Relaxed structures from a DFT study of the midpoint of the slip by 1/6[11-2] on (111) in a random fcc Cu0.833Ga0.167 alloy

They can include metastable forms and reference structures, such as a clean host or a free molecule. Learned potentials proposed many of the starting structures, and made any amorphous part.

The alloy (Cu60Ga12), relaxed in r2SCAN with the slip held at 50% of its length:
72
Lattice="7.705 -4.4485 0 0 8.897 0 -0.6421 0.3707 12.6269" pbc="T T T"
Ga 4.365 -1.062 1.093
Cu 7.07 -1.132 1.196
Cu 0.665 1.11 1.217
Cu 3.165 1.148 1.208
Cu 1.97 3.32 1.159
Cu 4.502 3.316 1.199
Cu 0.675 5.538 1.203
Ga 5.846 5.488 1.188
Cu 3.247 5.553 1.175
Cu 1.868 7.792 1.226
Cu 5.758 1.068 1.26
Cu 7.081 3.289 1.285
Ga 0.771 4.037 3.229
Cu 4.495 -2.595 3.284
Cu 7.088 -2.604 3.317
Cu 0.652 -0.366 3.319
Cu 3.173 -0.351 3.298
Ga 5.709 -0.381 3.314
Cu 1.952 1.836 3.314
Cu 7.079 1.847 3.308
Cu 4.481 1.896 3.285
Cu 3.255 4.095 3.285
Cu 5.793 4.088 3.31
Cu 1.94 6.323 3.285
Cu 7.076 -4.044 5.392
Cu 3.191 -1.836 5.359
Cu 5.783 -1.831 5.391
Cu 1.911 0.384 5.382
Cu 4.458 0.413 5.374
Cu 0.672 2.586 5.411
Cu 3.195 2.618 5.394
Ga 5.729 2.704 5.414
Cu 1.961 4.849 5.383
Cu 4.478 4.88 5.376
Cu 0.656 7.08 5.403
Ga 7.134 0.41 5.452
Cu 5.773 -3.313 7.448
Ga 4.397 -1.121 7.464
Cu 0.659 1.079 7.487
Cu 3.16 1.12 7.451
Cu 5.768 1.1 7.486
Cu 1.961 3.346 7.491
Cu 7.071 3.343 7.5
Cu 4.476 3.36 7.494
Cu 0.651 5.572 7.538
Cu 3.187 5.551 7.465
Cu 1.881 7.777 7.481
Ga 7.149 -1.18 7.583
Ga 4.402 1.797 9.535
Ga 5.8 4.183 9.539
Cu 4.478 -2.581 9.57
Cu 7.098 -2.605 9.645
Cu 0.661 -0.377 9.575
Cu 3.173 -0.392 9.578
Cu 5.788 -0.394 9.582
Cu 1.897 1.85 9.593
Cu 7.024 1.865 9.61
Cu 0.653 4.083 9.62
Cu 3.187 4.093 9.575
Cu 1.918 6.28 9.558
Cu 3.251 -1.875 11.599
Cu 4.514 0.36 11.646
Cu 5.798 -1.861 11.662
Cu 7.086 0.345 11.688
Cu 1.908 0.375 11.687
Cu 0.633 2.58 11.689
Cu 3.154 2.586 11.683
Cu 1.955 4.781 11.671
Cu 4.481 4.816 11.659
Cu 7.076 4.776 11.717
Ga 0.751 6.998 11.681
Ga 5.717 2.57 11.819

The alloy (Cu60Ga12), relaxed in r2SCAN with the slip held at 50% of its length:
72
Lattice="7.705 -4.4485 0 0 8.897 0 0 -0.7414 12.6327" pbc="T T T"
Ga 5.038 -1.412 1.023
Cu 1.295 0.734 1.127
Cu 3.813 0.78 1.115
Cu 2.589 2.975 1.075
Ga 6.457 5.085 1.125
Cu 1.315 5.156 1.135
Cu 3.88 5.186 1.126
Cu 2.554 -1.487 1.159
Cu 7.695 -1.487 1.153
Cu 6.419 0.719 1.162
Cu 5.111 2.934 1.166
Cu 0.046 7.347 1.173
Ga 1.401 2.926 3.214
Cu 3.85 -1.477 3.278
Ga 6.355 -1.481 3.298
Cu 0.018 0.725 3.289
Cu 2.587 0.7 3.292
Cu 5.111 0.806 3.271
Cu 3.871 2.988 3.282
Cu 6.436 2.973 3.28
Cu 0.019 5.213 3.274
Cu 2.588 5.226 3.275
Cu 5.141 5.157 3.303
Cu 1.304 7.414 3.303
Cu 6.429 -2.944 5.375
Cu 2.556 -0.737 5.363
Cu 5.107 -0.693 5.36
Cu 1.31 1.472 5.383
Cu 3.826 1.503 5.381
Ga 6.371 1.593 5.388
Cu 2.601 3.742 5.372
Ga 0.078 3.755 5.44
Cu 5.118 3.76 5.377
Cu 3.838 5.947 5.353
Cu 1.297 5.969 5.386
Cu 0.007 8.192 5.37
Ga 5.047 -2.23 7.447
Cu 3.797 0.004 7.43
Cu 6.414 4.476 7.442
Cu 1.297 -0.031 7.464
Cu 6.409 -0.012 7.468
Cu 2.598 2.234 7.473
Cu 5.117 2.243 7.472
Cu 3.83 4.439 7.465
Cu 1.296 4.461 7.526
Cu 0.009 6.679 7.477
Cu 2.524 6.662 7.462
Ga 0.089 2.161 7.569
Ga 5.046 0.686 9.504
Ga 6.439 3.067 9.512
Cu 1.305 7.41 9.55
Cu 3.814 -1.512 9.557
Cu 6.432 -1.511 9.572
Cu 0.034 0.739 9.636
Cu 2.539 0.738 9.572
Cu 7.67 0.75 9.589
Cu 1.297 2.972 9.612
Cu 3.827 2.984 9.561
Cu 2.556 5.171 9.556
Cu 5.119 5.205 9.582
Cu 5.13 -0.756 11.611
Cu 3.869 5.909 11.612
Cu 6.437 -2.979 11.677
Cu 2.56 -0.73 11.663
Cu 1.287 1.482 11.679
Cu 3.815 1.474 11.654
Cu 0.019 3.674 11.683
Cu 2.597 3.681 11.664
Cu 5.129 3.686 11.653
Ga 1.38 5.9 11.676
Cu 0.028 8.123 11.667
Ga 6.369 1.433 11.777

The alloy (Cu60Ga12), relaxed in r2SCAN with the slip held at 50% of its length:
72
Lattice="7.705 -4.4485 0 0 8.897 0 0.6421 0.3707 12.6274" pbc="T T T"
Ga 5.042 -1.449 1.047
Cu 7.707 -1.483 1.121
Cu 1.293 0.746 1.129
Cu 3.813 0.763 1.099
Cu 5.116 2.941 1.137
Cu 7.741 2.918 1.146
Cu 2.596 2.951 1.07
Ga 6.472 5.12 1.127
Cu 1.318 5.176 1.117
Cu 3.864 5.172 1.101
Cu 2.541 7.418 1.13
Cu 6.413 0.706 1.168
Ga 1.41 3.671 3.13
Cu 3.808 -0.729 3.206
Cu 2.596 1.475 3.206
Cu 5.124 1.495 3.207
Cu 7.724 1.492 3.208
Cu 3.907 3.715 3.207
Cu 6.435 3.702 3.202
Cu 5.124 5.916 3.196
Cu 2.593 5.959 3.21
Cu 1.299 8.178 3.219
Cu 7.721 -2.954 3.259
Ga 6.352 -0.751 3.288
Cu 4.472 -1.836 5.328
Cu 3.193 0.391 5.343
Cu 5.767 4.862 5.339
Cu 7.053 -1.838 5.413
Cu 0.655 0.398 5.375
Cu 5.758 0.422 5.371
Cu 1.927 2.598 5.357
Cu 4.46 2.612 5.361
Ga 7.027 2.693 5.369
Ga 0.717 4.868 5.37
Cu 3.263 4.853 5.361
Cu 1.954 7.086 5.364
Cu 7.054 -3.32 7.435
Cu 3.166 -1.116 7.447
Ga 5.67 -1.121 7.449
Cu 4.437 1.122 7.414
Cu 5.761 3.351 7.447
Cu 4.481 5.551 7.444
Cu 1.94 1.092 7.452
Cu 7.061 1.095 7.452
Ga 0.726 3.278 7.544
Cu 3.238 3.349 7.451
Cu 1.94 5.569 7.485
Cu 0.657 7.786 7.457
Cu 1.945 -0.371 9.53
Ga 5.692 1.79 9.486
Cu 4.472 4.092 9.534
Ga 7.084 4.177 9.493
Cu 3.199 6.281 9.528
Cu 5.759 -2.582 9.575
Cu 4.451 -0.397 9.552
Cu 7.07 -0.393 9.557
Cu 0.675 1.855 9.618
Cu 3.185 1.853 9.558
Cu 1.938 4.086 9.588
Cu 0.611 6.308 9.564
Cu 4.507 -1.874 11.604
Cu 5.768 0.346 11.615
Cu 3.193 0.384 11.648
Cu 4.465 2.582 11.638
Cu 3.243 4.787 11.643
Cu 5.776 4.798 11.635
Ga 2.016 7.017 11.642
Cu 7.079 -1.86 11.654
Cu 0.663 0.346 11.654
Cu 1.934 2.594 11.66
Cu 0.664 4.793 11.665
Ga 7.017 2.537 11.759

The alloy (Cu60Ga12), relaxed in r2SCAN with the slip held at 50% of its length:
72
Lattice="7.705 -4.4485 0 0 8.897 0 -0.6421 0.3707 12.6329" pbc="T T T"
Ga 5.039 -1.448 1.005
Cu 1.299 0.736 1.109
Cu 6.409 0.711 1.139
Cu 3.816 0.765 1.072
Cu 2.594 2.949 1.063
Cu 0.006 2.96 1.109
Cu 5.112 2.955 1.114
Ga 6.471 5.122 1.103
Cu 1.317 5.169 1.105
Cu 3.872 5.181 1.088
Cu 0.029 7.363 1.137
Cu 2.542 7.414 1.118
Ga 1.416 3.665 3.142
Cu 5.144 -2.957 3.192
Cu 3.815 -0.728 3.183
Ga 6.352 -0.734 3.228
Cu 0.029 1.47 3.222
Cu 2.595 1.453 3.184
Cu 5.115 1.524 3.171
Cu 3.901 3.73 3.189
Cu 6.44 3.716 3.196
Cu 0.007 5.931 3.197
Cu 2.578 5.952 3.195
Cu 1.292 8.149 3.208
Cu 3.843 -2.204 5.257
Cu 6.449 -2.176 5.299
Cu -0.007 0.036 5.298
Cu 2.532 -0.005 5.266
Cu 5.073 0.055 5.261
Cu 1.341 2.198 5.297
Cu 3.832 2.252 5.276
Ga 6.35 2.337 5.305
Cu 2.626 4.468 5.284
Cu 5.129 4.532 5.269
Cu 1.276 6.693 5.311
Ga 0.095 4.475 5.375
Cu 5.775 -3.314 7.402
Ga 4.396 -1.109 7.409
Cu 0.646 1.085 7.442
Cu 3.149 1.125 7.381
Cu 5.773 1.086 7.431
Cu 1.971 3.344 7.44
Cu 4.489 3.359 7.407
Cu 3.196 5.565 7.424
Cu 1.877 7.786 7.443
Cu 7.078 3.326 7.452
Cu 0.652 5.565 7.521
Ga 7.13 -1.181 7.567
Cu 4.476 -2.575 9.541
Cu 0.658 -0.38 9.526
Cu 3.171 -0.393 9.528
Cu 1.895 1.85 9.534
Ga 4.402 1.799 9.452
Cu 3.194 4.1 9.524
Ga 5.796 4.178 9.468
Cu 1.918 6.283 9.531
Cu 7.093 -2.601 9.615
Cu 5.787 -0.392 9.556
Cu 7.026 1.854 9.565
Cu 0.663 4.078 9.591
Cu 5.793 -1.861 11.64
Cu 1.913 0.38 11.627
Cu 4.485 0.355 11.592
Cu 3.177 2.585 11.615
Cu 1.96 4.785 11.643
Cu 4.494 4.806 11.613
Cu 7.086 4.788 11.64
Ga 0.732 7.013 11.643
Cu 3.224 7.023 11.577
Cu 7.088 0.342 11.658
Ga 5.725 2.544 11.739
Cu 0.649 2.588 11.654

The alloy (Cu60Ga12), relaxed in r2SCAN with the slip held at 50% of its length:
72
Lattice="7.705 -4.4485 0 0 8.897 0 0 -0.7414 12.6298" pbc="T T T"
Ga 5.04 -1.455 0.995
Ga 6.475 -3.775 1.075
Cu 2.545 -1.484 1.096
Cu 1.302 0.738 1.082
Cu 6.408 0.715 1.127
Cu 3.814 0.763 1.068
Cu 2.589 2.95 1.06
Cu 5.11 2.95 1.115
Cu 0.006 2.965 1.089
Cu 1.311 5.173 1.081
Cu 3.872 5.174 1.076
Cu 0.034 7.368 1.114
Ga 1.406 3.675 3.132
Cu 5.144 -2.971 3.176
Cu 1.299 -0.74 3.178
Cu 3.823 -0.727 3.176
Ga 6.354 -0.742 3.212
Cu 0.032 1.471 3.196
Cu 2.592 1.461 3.181
Cu 5.115 1.514 3.175
Cu 3.892 3.727 3.186
Cu 6.436 3.717 3.178
Cu 0.01 5.936 3.179
Cu 2.58 5.952 3.17
Cu 3.834 -2.208 5.236
Cu 2.554 0.016 5.247
Cu 6.438 -2.217 5.279
Cu 0.01 0.033 5.262
Cu 5.105 0.034 5.276
Cu 1.314 2.214 5.296
Cu 3.828 2.251 5.276
Ga 6.361 2.329 5.284
Cu 2.603 4.484 5.283
Cu 5.122 4.517 5.269
Cu 1.299 6.714 5.267
Ga 0.071 4.492 5.363
Cu 2.545 -1.486 7.335
Ga 5.054 -1.513 7.336
Cu 3.809 0.772 7.328
Cu 0.011 7.422 7.338
Cu 6.421 -3.708 7.369
Cu 1.302 0.686 7.355
Cu 6.399 0.746 7.384
Cu 2.582 2.975 7.392
Cu 5.099 3.006 7.354
Cu 1.291 5.221 7.423
Cu 3.824 5.181 7.371
Ga 0.09 2.883 7.481
Ga 6.451 3.09 9.442
Cu 3.808 -1.543 9.513
Cu 6.405 -1.508 9.522
Cu 2.542 0.742 9.522
Ga 5.035 0.681 9.481
Cu 0.041 0.78 9.547
Cu 3.848 2.972 9.524
Cu 2.565 5.147 9.519
Cu 5.121 5.199 9.53
Cu 1.297 7.41 9.471
Cu 7.66 0.754 9.553
Cu 1.307 2.975 9.594
Cu 6.439 -2.974 11.61
Cu 5.124 -0.765 11.584
Cu 2.559 -0.737 11.601
Cu 1.289 1.478 11.635
Cu 3.814 1.471 11.62
Cu 0.012 3.682 11.638
Cu 2.599 3.668 11.636
Cu 5.141 3.688 11.6
Ga 1.377 5.91 11.601
Cu 3.869 5.898 11.573
Cu 0.03 8.14 11.596
Ga 6.367 1.439 11.73

The alloy (Cu60Ga12), relaxed in r2SCAN with the slip held at 50% of its length:
72
Lattice="7.705 -4.4485 0 0 8.897 0 0.6421 0.3707 12.624" pbc="T T T"
Ga 5.037 -1.451 0.978
Cu 2.586 2.954 1.038
Cu 3.871 5.174 1.046
Cu 7.708 -1.484 1.081
Cu 1.309 0.742 1.085
Cu 6.405 0.719 1.113
Cu 3.818 0.765 1.063
Cu 5.11 2.947 1.086
Cu 7.737 2.911 1.098
Ga 6.474 5.116 1.062
Cu 1.313 5.172 1.066
Cu 2.55 7.414 1.087
Ga 1.405 3.675 3.111
Cu 7.733 -2.978 3.189
Cu 3.82 -0.727 3.168
Ga 6.351 -0.742 3.193
Cu 2.594 1.462 3.173
Cu 5.118 1.519 3.157
Cu 7.721 1.485 3.162
Cu 3.892 3.726 3.161
Cu 6.438 3.712 3.16
Cu 5.14 5.929 3.155
Cu 2.584 5.953 3.15
Cu 1.296 8.155 3.165
Cu 2.55 0.014 5.243
Cu 5.123 4.509 5.244
Cu 7.72 4.481 5.249
Cu 3.835 6.688 5.229
Cu 6.426 -2.202 5.265
Cu 5.097 0.039 5.255
Ga 7.774 0.042 5.328
Cu 1.313 2.218 5.281
Cu 3.835 2.246 5.267
Ga 6.374 2.332 5.272
Cu 2.603 4.481 5.255
Cu 1.299 6.71 5.258
Ga 5.042 -1.492 7.34
Cu 3.794 0.75 7.326
Cu 3.829 5.175 7.337
Cu 6.418 5.213 7.309
Cu 2.525 7.401 7.331
Cu 1.294 0.712 7.35
Cu 6.403 0.736 7.355
Cu 2.599 2.977 7.362
Cu 5.119 2.983 7.354
Cu 7.723 2.969 7.354
Cu 1.297 5.203 7.407
Ga 7.793 -1.542 7.464
Cu 3.81 -0.775 9.432
Ga 5.034 1.42 9.422
Cu 3.843 3.713 9.441
Ga 6.456 3.804 9.371
Cu 2.56 5.911 9.438
Cu 5.12 5.926 9.438
Cu 1.312 8.154 9.428
Cu 7.735 -2.957 9.519
Cu 6.417 -0.762 9.455
Cu 2.53 1.489 9.463
Cu 7.664 1.491 9.464
Cu 1.302 3.733 9.503
Cu 4.525 -1.883 11.539
Cu 7.078 -1.861 11.61
Cu 0.695 0.347 11.615
Cu 3.216 0.373 11.597
Cu 5.782 0.36 11.563
Cu 1.908 2.585 11.614
Cu 4.435 2.576 11.602
Cu 0.646 4.809 11.623
Cu 3.219 4.784 11.592
Cu 5.781 4.786 11.569
Ga 2.031 7.026 11.595
Ga 7.011 2.55 11.681

The alloy (Cu60Ga12), relaxed in r2SCAN with the slip held at 50% of its length:
72
Lattice="7.704 -4.4479 0 0 8.8958 0 -0.642 0.3707 12.6266" pbc="T T T"
Ga 3.118 5.543 1.079
Ga 5.886 -3.358 1.174
Cu 1.92 -1.095 1.195
Cu 4.492 -1.137 1.18
Cu 7.067 -1.097 1.205
Cu 0.723 1.132 1.241
Cu 3.252 1.099 1.206
Cu 5.762 1.1 1.204
Cu 1.946 3.33 1.217
Cu 4.509 3.332 1.188
Cu 7.059 3.305 1.243
Cu 0.574 5.558 1.223
Cu 7.097 -2.583 3.307
Cu 0.634 -0.331 3.309
Cu 3.191 -0.321 3.293
Cu 5.74 -0.346 3.258
Cu 1.933 1.873 3.303
Cu 4.447 1.893 3.269
Cu 6.978 1.861 3.306
Cu 0.625 4.054 3.286
Cu 3.181 4.123 3.29
Cu 5.774 4.102 3.294
Ga 1.79 6.346 3.343
Ga 4.535 -2.538 3.386
Ga 7.025 0.269 5.337
Cu 7.07 -4.053 5.412
Cu 5.775 -1.861 5.435
Cu 3.169 -1.811 5.392
Cu 1.912 0.381 5.399
Cu 4.449 0.391 5.388
Cu 0.655 2.553 5.393
Cu 3.161 2.601 5.371
Ga 5.713 2.673 5.381
Cu 1.892 4.808 5.414
Cu 4.469 4.838 5.397
Cu 0.589 7.072 5.422
Cu 5.815 -3.332 7.488
Cu 1.918 -1.087 7.485
Cu 4.483 -1.096 7.473
Cu 7.075 -1.141 7.5
Cu 0.654 1.115 7.498
Cu 3.182 1.107 7.48
Cu 5.746 1.102 7.465
Cu 1.93 3.315 7.5
Cu 4.463 3.291 7.467
Cu 7.067 3.358 7.507
Ga 0.611 5.585 7.548
Ga 3.284 5.57 7.469
Ga 5.758 4.028 9.538
Cu 7.08 -2.636 9.596
Cu 0.682 -0.391 9.591
Cu 3.201 -0.363 9.57
Ga 5.766 -0.386 9.585
Cu 1.948 1.844 9.57
Cu 4.483 1.829 9.575
Cu 7.071 1.836 9.607
Cu 0.65 4.051 9.579
Cu 3.22 4.053 9.576
Cu 1.947 6.299 9.588
Cu 4.489 6.303 9.588
Cu 3.232 -1.84 11.635
Cu 1.964 4.801 11.605
Cu 4.519 4.815 11.643
Cu 5.795 -1.837 11.676
Cu 1.994 0.36 11.671
Cu 4.512 0.376 11.688
Cu 7.077 0.386 11.687
Ga 0.72 2.639 11.688
Cu 3.265 2.577 11.676
Cu 5.791 2.575 11.708
Cu 0.685 6.993 11.685
Ga -0.554 9.184 11.747

The alloy (Cu60Ga12), relaxed in r2SCAN with the slip held at 50% of its length:
72
Lattice="7.704 -4.4479 0 0 8.8958 0 0 -0.7413 12.631" pbc="T T T"
Ga 3.801 5.183 1.031
Cu 2.571 -1.466 1.103
Cu 5.134 -1.453 1.081
Cu 3.861 0.718 1.125
Cu 6.413 0.726 1.115
Cu 2.595 2.925 1.147
Cu 5.134 2.919 1.138
Cu 7.703 2.92 1.134
Cu 0.015 3.003 1.137
Cu 1.274 5.187 1.137
Ga 6.486 -3.676 1.166
Cu 1.323 0.727 1.169
Cu 6.379 -1.448 3.236
Cu 5.099 0.785 3.244
Cu 7.641 0.773 3.248
Cu 3.833 -1.417 3.267
Cu 0.018 0.758 3.307
Cu 2.568 0.764 3.283
Cu 1.277 2.951 3.263
Cu 3.827 2.976 3.317
Cu 6.411 2.993 3.277
Ga 2.449 5.212 3.345
Cu 1.273 7.465 3.27
Ga 5.151 5.216 3.42
Ga 7.676 -0.835 5.299
Cu 6.417 -2.962 5.426
Cu 2.545 -0.732 5.372
Cu 5.089 -0.726 5.364
Cu 1.298 1.445 5.378
Cu 3.804 1.472 5.371
Ga 6.357 1.556 5.353
Cu 2.541 3.693 5.415
Cu 5.115 3.717 5.411
Cu 1.226 5.967 5.393
Cu 3.808 5.981 5.388
Cu 0.003 8.182 5.393
Cu 6.387 -0.015 7.434
Cu 5.127 -2.211 7.468
Cu 1.298 0.006 7.472
Cu 3.822 -0.017 7.461
Cu 0.02 2.201 7.486
Cu 2.573 2.205 7.491
Cu 5.099 2.175 7.456
Cu 7.699 2.245 7.481
Ga 1.253 4.477 7.523
Ga 3.929 4.461 7.474
Cu 6.462 4.459 7.479
Cu 2.557 6.695 7.456
Cu 5.116 0.715 9.55
Ga 6.389 2.912 9.509
Cu 1.325 7.388 9.543
Cu 3.837 -1.48 9.56
Ga 6.409 -1.5 9.569
Cu 0.031 0.708 9.579
Cu 2.59 0.735 9.551
Cu 1.298 2.947 9.576
Cu 3.858 2.948 9.59
Cu 0.005 5.165 9.578
Cu 2.59 5.189 9.576
Cu 5.142 5.188 9.598
Cu 2.596 3.722 11.623
Cu 3.87 5.95 11.629
Cu 6.456 -2.958 11.679
Cu 2.618 -0.744 11.651
Cu 5.146 -0.739 11.654
Cu 6.427 1.441 11.67
Ga 1.369 1.543 11.689
Cu 3.901 1.464 11.667
Cu 0.014 3.723 11.677
Cu 5.187 3.69 11.66
Cu 1.322 5.885 11.658
Ga 0.097 8.052 11.661

The alloy (Cu60Ga12), relaxed in r2SCAN with the slip held at 50% of its length:
72
Lattice="7.704 -4.4479 0 0 8.8958 0 0.642 0.3707 12.628" pbc="T T T"
Ga 3.789 5.153 1.007
Cu 5.144 -1.491 1.125
Cu 7.711 -1.448 1.122
Cu 1.347 0.746 1.139
Cu 3.871 0.722 1.116
Cu 6.406 0.738 1.103
Cu 2.585 2.937 1.13
Cu 5.131 2.945 1.112
Cu 7.701 2.942 1.12
Cu 1.248 5.194 1.119
Ga 6.502 5.19 1.142
Cu 2.576 7.428 1.111
Cu 7.759 -2.949 3.22
Cu 3.842 -0.702 3.233
Cu 6.4 -0.699 3.202
Cu 2.581 1.496 3.216
Cu 5.082 1.511 3.174
Cu 7.606 1.495 3.19
Cu 1.256 3.686 3.182
Cu 6.384 3.726 3.196
Cu 3.808 3.755 3.207
Ga 2.439 5.972 3.247
Cu 1.275 8.182 3.209
Ga 5.196 6.005 3.353
Cu 1.921 2.569 5.349
Cu 4.435 2.593 5.326
Ga 7.027 2.671 5.339
Ga 0.565 4.707 5.31
Cu 7.032 -1.885 5.37
Cu 4.476 -1.795 5.414
Cu 0.657 0.395 5.372
Cu 3.189 0.389 5.375
Cu 5.717 0.394 5.352
Cu 3.178 4.826 5.383
Cu 5.762 4.81 5.39
Cu 1.92 7.083 5.393
Cu 7.101 -3.328 7.45
Cu 4.466 1.103 7.448
Cu 7.024 1.102 7.433
Cu 5.738 3.279 7.428
Cu 3.211 -1.083 7.466
Cu 5.777 -1.095 7.46
Cu 1.938 1.123 7.458
Cu 0.648 3.306 7.465
Cu 3.213 3.318 7.456
Ga 1.893 5.584 7.497
Ga 4.57 5.563 7.457
Cu 0.649 7.809 7.455
Cu 1.969 -0.393 9.529
Cu 3.23 1.847 9.529
Cu 5.757 1.821 9.546
Ga 7.029 4.02 9.473
Cu 1.942 4.059 9.543
Cu 5.78 -2.59 9.574
Cu 4.482 -0.366 9.562
Ga 7.054 -0.387 9.562
Cu 0.661 1.82 9.557
Cu 4.499 4.054 9.562
Cu 0.655 6.281 9.561
Cu 3.237 6.3 9.561
Cu 4.517 -1.839 11.632
Ga 0.74 0.274 11.629
Cu 3.267 0.366 11.645
Cu 4.541 2.574 11.65
Cu 7.066 2.556 11.649
Cu 3.232 4.834 11.595
Cu 5.824 4.805 11.619
Cu 1.967 7.006 11.649
Cu 7.095 -1.853 11.671
Cu 5.793 0.358 11.668
Ga 2.006 2.662 11.651
Cu 0.656 4.839 11.659

The alloy (Cu60Ga12), relaxed in r2SCAN with the slip held at 50% of its length:
72
Lattice="7.704 -4.4479 0 0 8.8958 0 -0.642 0.3707 12.6327" pbc="T T T"
Ga 3.781 5.158 1
Ga 6.5 -3.703 1.116
Cu 2.574 -1.472 1.091
Cu 5.145 -1.493 1.087
Cu 1.346 0.739 1.114
Cu 3.872 0.722 1.092
Cu 6.406 0.737 1.093
Cu 2.587 2.937 1.114
Cu 5.133 2.95 1.096
Cu 0.018 2.999 1.107
Cu 1.244 5.196 1.112
Cu -0.001 7.392 1.106
Cu 1.268 -0.71 3.199
Cu 3.837 -0.697 3.186
Cu 6.397 -0.711 3.163
Cu 0.042 1.498 3.201
Cu 2.572 1.49 3.183
Cu 5.083 1.51 3.155
Cu 1.279 3.686 3.177
Cu 3.831 3.746 3.196
Cu 6.407 3.737 3.186
Cu -0.089 5.945 3.188
Ga 5.169 -2.892 3.325
Ga 2.426 5.98 3.258
Ga 0.01 4.344 5.244
Cu 3.792 -2.168 5.304
Cu 6.433 -2.217 5.34
Cu -0.004 0.027 5.295
Cu 2.547 0.006 5.278
Cu 5.108 0.018 5.287
Cu 1.313 2.184 5.284
Cu 3.799 2.213 5.263
Ga 6.302 2.302 5.259
Cu 2.575 4.427 5.299
Cu 5.113 4.494 5.32
Cu 1.186 6.682 5.332
Cu 5.837 -3.33 7.449
Cu 1.936 -1.105 7.422
Cu 4.497 -1.1 7.434
Cu 0.653 1.117 7.437
Cu 3.178 1.096 7.424
Cu 5.714 1.122 7.444
Cu 4.448 3.297 7.404
Cu 7.064 3.341 7.41
Ga 3.306 5.561 7.43
Cu 7.069 -1.109 7.465
Cu 1.929 3.312 7.457
Ga 0.597 5.586 7.53
Ga 5.749 4.013 9.447
Cu 7.09 -2.621 9.545
Cu 3.195 -0.365 9.533
Ga 5.761 -0.387 9.544
Cu 1.945 1.84 9.516
Cu 4.464 1.827 9.539
Cu 0.658 4.059 9.548
Cu 0.684 8.496 9.495
Cu 4.505 -2.594 9.555
Cu 7.068 1.838 9.571
Cu 3.211 4.058 9.551
Cu 1.962 6.302 9.551
Cu 3.237 -1.84 11.61
Cu 1.982 0.359 11.624
Cu 4.507 0.361 11.649
Cu 3.256 2.575 11.635
Cu 5.78 2.56 11.646
Ga 0.726 2.657 11.642
Cu 1.946 4.836 11.592
Cu 4.537 4.81 11.606
Cu 0.685 7.006 11.637
Ga -0.544 9.167 11.601
Cu 5.816 -1.85 11.653
Cu 7.073 0.388 11.653

The alloy (Cu60Ga12), relaxed in r2SCAN with the slip held at 50% of its length:
72
Lattice="7.704 -4.4479 0 0 8.8958 0 0 -0.7413 12.6255" pbc="T T T"
Ga 3.779 5.154 0.989
Ga 6.498 -3.701 1.101
Cu 2.571 -1.471 1.08
Cu 5.147 -1.493 1.065
Cu 1.346 0.74 1.101
Cu 3.877 0.72 1.082
Cu 6.406 0.745 1.078
Cu 2.585 2.933 1.101
Cu 5.134 2.948 1.085
Cu 7.7 2.942 1.088
Cu 0.018 2.999 1.09
Cu 1.248 5.196 1.102
Cu 6.392 -0.71 3.138
Cu 1.271 -0.71 3.18
Cu 3.835 -0.696 3.175
Cu 0.038 1.497 3.183
Cu 2.571 1.496 3.176
Cu 5.086 1.518 3.151
Cu 7.625 1.497 3.17
Cu 1.274 3.687 3.171
Cu 3.816 3.745 3.186
Cu 6.41 3.727 3.177
Ga 2.437 5.976 3.248
Ga 5.17 -2.895 3.296
Ga 7.676 -0.097 5.222
Cu 3.812 -2.18 5.293
Cu 6.425 -2.233 5.319
Cu 0.003 0.025 5.277
Cu 2.551 0.015 5.263
Cu 5.098 0.017 5.263
Cu 1.298 2.185 5.275
Cu 3.802 2.227 5.255
Ga 6.349 2.297 5.265
Cu 2.536 4.434 5.313
Cu 5.107 4.468 5.284
Cu 1.224 6.704 5.316
Cu 3.837 0.723 7.349
Cu 6.405 0.73 7.344
Cu 5.093 2.93 7.344
Cu 6.442 -3.709 7.373
Cu 5.131 -1.461 7.361
Cu 2.564 -1.445 7.352
Cu 1.29 0.738 7.362
Cu 0.016 2.938 7.379
Cu 2.571 2.919 7.384
Cu 7.701 3.01 7.382
Ga 1.262 5.218 7.445
Ga 3.914 5.195 7.378
Ga 6.376 2.906 9.446
Cu 3.845 -1.469 9.521
Ga 6.42 -1.501 9.518
Cu 0.028 0.704 9.513
Cu 2.587 0.745 9.486
Cu 5.115 0.709 9.506
Cu 3.854 2.948 9.541
Cu 1.299 2.959 9.516
Cu 0.005 5.156 9.543
Cu 2.598 5.184 9.543
Cu 5.14 5.186 9.549
Cu 1.325 7.387 9.497
Cu 6.463 -2.964 11.617
Cu 5.153 -0.754 11.627
Cu 2.627 -0.747 11.604
Cu 6.422 1.446 11.612
Ga 1.369 1.546 11.613
Cu 3.901 1.46 11.618
Cu 0.012 3.727 11.639
Cu 2.586 3.721 11.575
Cu 5.179 3.699 11.604
Cu 1.324 5.893 11.62
Cu 3.869 5.947 11.6
Ga 0.098 8.056 11.586
